Relaxed crystal structures

Sr2GaSnN (P21/m), relaxed in r2SCAN+rVV10:
{"group": "P2_1/m", "cell": {"a": 7.068, "b": 4.231, "c": 8.932, "beta": 108.88}, "sites": [["Sr", "2e", 0.1922, 0.25, 0.3706], ["Sr", "2e", 0.1968, 0.25, 0.9677], ["Ga", "2e", 0.5483, 0.25, 0.7614], ["Sn", "2e", 0.68, 0.25, 0.3], ["N", "2e", 0.8281, 0.25, 0.8335]]}

Sr3SnN (Pm-3m), relaxed in r2SCAN+rVV10:
{"group": "Pm-3m", "cell": {"a": 5.212}, "sites": [["Sr", "3c", 0, 0.5, 0.5], ["Sn", "1a", 0, 0, 0], ["N", "1b", 0.5, 0.5, 0.5]]}

Na2Sr2N (P-3m1), relaxed in r2SCAN+rVV10:
{"group": "P-3m1", "cell": {"a": 3.805, "c": 13.227}, "sites": [["N", "1a", 0, 0, 0], ["Sr", "2d", "1/3", "2/3", 0.1034], ["Na", "2d", "2/3", "1/3", 0.3794]]}

K3SrSn (Cmcm), relaxed in r2SCAN+rVV10:
{"group": "Cmcm", "cell": {"a": 4.917, "b": 51.027, "c": 4.605}, "sites": [["Sn", "4c", 0, 0.4811, 0.25], ["Sr", "4c", 0, 0.0317, 0.25], ["K", "4c", 0, 0.4088, 0.25], ["K", "4c", 0, 0.1534, 0.25], ["K", "4c", 0, 0.2822, 0.25]]}

K3SrAg (Cmcm), relaxed in r2SCAN+rVV10:
{"group": "Cmcm", "cell": {"a": 4.467, "b": 53.482, "c": 4.658}, "sites": [["Ag", "4c", 0, 0.4848, 0.25], ["Sr", "4c", 0, 0.0311, 0.25], ["K", "4c", 0, 0.4122, 0.25], ["K", "4c", 0, 0.1517, 0.25], ["K", "4c", 0, 0.2828, 0.25]]}

K3SrPd (P-3m1), relaxed in r2SCAN+rVV10:
{"group": "P-3m1", "cell": {"a": 4.538, "c": 31.347}, "sites": [["Pd", "2d", "1/3", "2/3", 0.0002], ["Sr", "2c", 0, 0, 0.0593], ["K", "2d", "1/3", "2/3", 0.1844], ["K", "2d", "2/3", "1/3", 0.3114], ["K", "2d", "1/3", "2/3", 0.4371]]}

K2Sr2Pt (P-3m1), relaxed in r2SCAN:
{"group": "P-3m1", "cell": {"a": 4.491, "c": 29.517}, "sites": [["Sr", "2d", "1/3", "2/3", 0.061], ["Pt", "2d", "2/3", "1/3", 0.1136], ["Sr", "2c", 0, 0, 0.1659], ["K", "2d", "2/3", "1/3", 0.2957], ["K", "2d", "1/3", "2/3", 0.4323]]}

K2Sr2Pd (P-3m1), relaxed in r2SCAN+rVV10:
{"group": "P-3m1", "cell": {"a": 4.472, "c": 29.463}, "sites": [["Sr", "2d", "1/3", "2/3", 0.0598], ["Pd", "2d", "2/3", "1/3", 0.1141], ["Sr", "2c", 0, 0, 0.1682], ["K", "2d", "2/3", "1/3", 0.2972], ["K", "2d", "1/3", "2/3", 0.433]]}

Na3SrPd (Cmcm), relaxed in r2SCAN+rVV10:
{"group": "Cmcm", "cell": {"a": 4.141, "b": 36.245, "c": 4.453}, "sites": [["Pd", "4c", 0, 0.4771, 0.25], ["Sr", "4c", 0, 0.0434, 0.25], ["Na", "4c", 0, 0.3915, 0.25], ["Na", "4c", 0, 0.1663, 0.25], ["Na", "4c", 0, 0.2779, 0.25]]}

Na3SrAu (Cmcm), relaxed in r2SCAN+rVV10:
{"group": "Cmcm", "cell": {"a": 4.108, "b": 36.128, "c": 4.651}, "sites": [["Au", "4c", 0, 0.4756, 0.25], ["Sr", "4c", 0, 0.0463, 0.25], ["Na", "4c", 0, 0.3879, 0.25], ["Na", "4c", 0, 0.1665, 0.25], ["Na", "4c", 0, 0.2774, 0.25]]}

K3SrGa (P-3m1), relaxed in r2SCAN:
{"group": "P-3m1", "cell": {"a": 4.476, "c": 32.367}, "sites": [["Ga", "2d", "1/3", "2/3", 0.0041], ["Sr", "2c", 0, 0, 0.067], ["K", "2d", "1/3", "2/3", 0.1889], ["K", "2d", "2/3", "1/3", 0.3141], ["K", "2d", "1/3", "2/3", 0.4382]]}

K2SrIr (P-3m1), relaxed in r2SCAN:
{"group": "P-3m1", "cell": {"a": 4.386, "c": 24.284}, "sites": [["Ir", "2d", "1/3", "2/3", 0.0001], ["Sr", "2c", 0, 0, 0.0809], ["K", "2d", "1/3", "2/3", 0.2501], ["K", "2d", "2/3", "1/3", 0.4173]]}

KSrIr (P-3m1), relaxed in r2SCAN+rVV10:
{"group": "P-3m1", "cell": {"a": 4.342, "c": 32.224}, "sites": [["Sr", "2d", "1/3", "2/3", 0.0643], ["Ir", "2c", 0, 0, 0.1267], ["Ir", "2d", "2/3", "1/3", 0.1266], ["Sr", "2d", "1/3", "2/3", 0.188], ["K", "2c", 0, 0, 0.3131], ["K", "2d", "2/3", "1/3", 0.4381]]}

Na3SrAu (Pmmn), relaxed in r2SCAN+rVV10:
{"group": "Pmmn", "origin": 2, "cell": {"a": 4.164, "b": 4.661, "c": 35.3}, "sites": [["Sr", "2a", 0.75, 0.75, 0.0369], ["Au", "2a", 0.25, 0.25, 0.0573], ["Au", "2b", 0.25, 0.75, 0.108], ["Sr", "2b", 0.75, 0.25, 0.1303], ["Na", "2b", 0.25, 0.75, 0.1971], ["Na", "2b", 0.75, 0.25, 0.2514], ["Na", "2b", 0.25, 0.75, 0.3068], ["Na", "2b", 0.75, 0.25, 0.3618], ["Na", "2b", 0.25, 0.75, 0.4174], ["Na", "2b", 0.75, 0.25, 0.4725]]}

Na3SrAu (P4mm), relaxed in r2SCAN+rVV10:
{"group": "P4mm", "cell": {"a": 3.788, "c": 22.924}, "sites": [["Sr", "1a", 0, 0, 0], ["Au", "1b", 0.5, 0.5, 0.0773], ["Sr", "1a", 0, 0, 0.1623], ["Au", "1b", 0.5, 0.5, 0.2413], ["Na", "1a", 0, 0, 0.311], ["Na", "1b", 0.5, 0.5, 0.4141], ["Na", "1a", 0, 0, 0.526], ["Na", "1b", 0.5, 0.5, 0.6389], ["Na", "1a", 0, 0, 0.7524], ["Na", "1b", 0.5, 0.5, 0.8666]]}
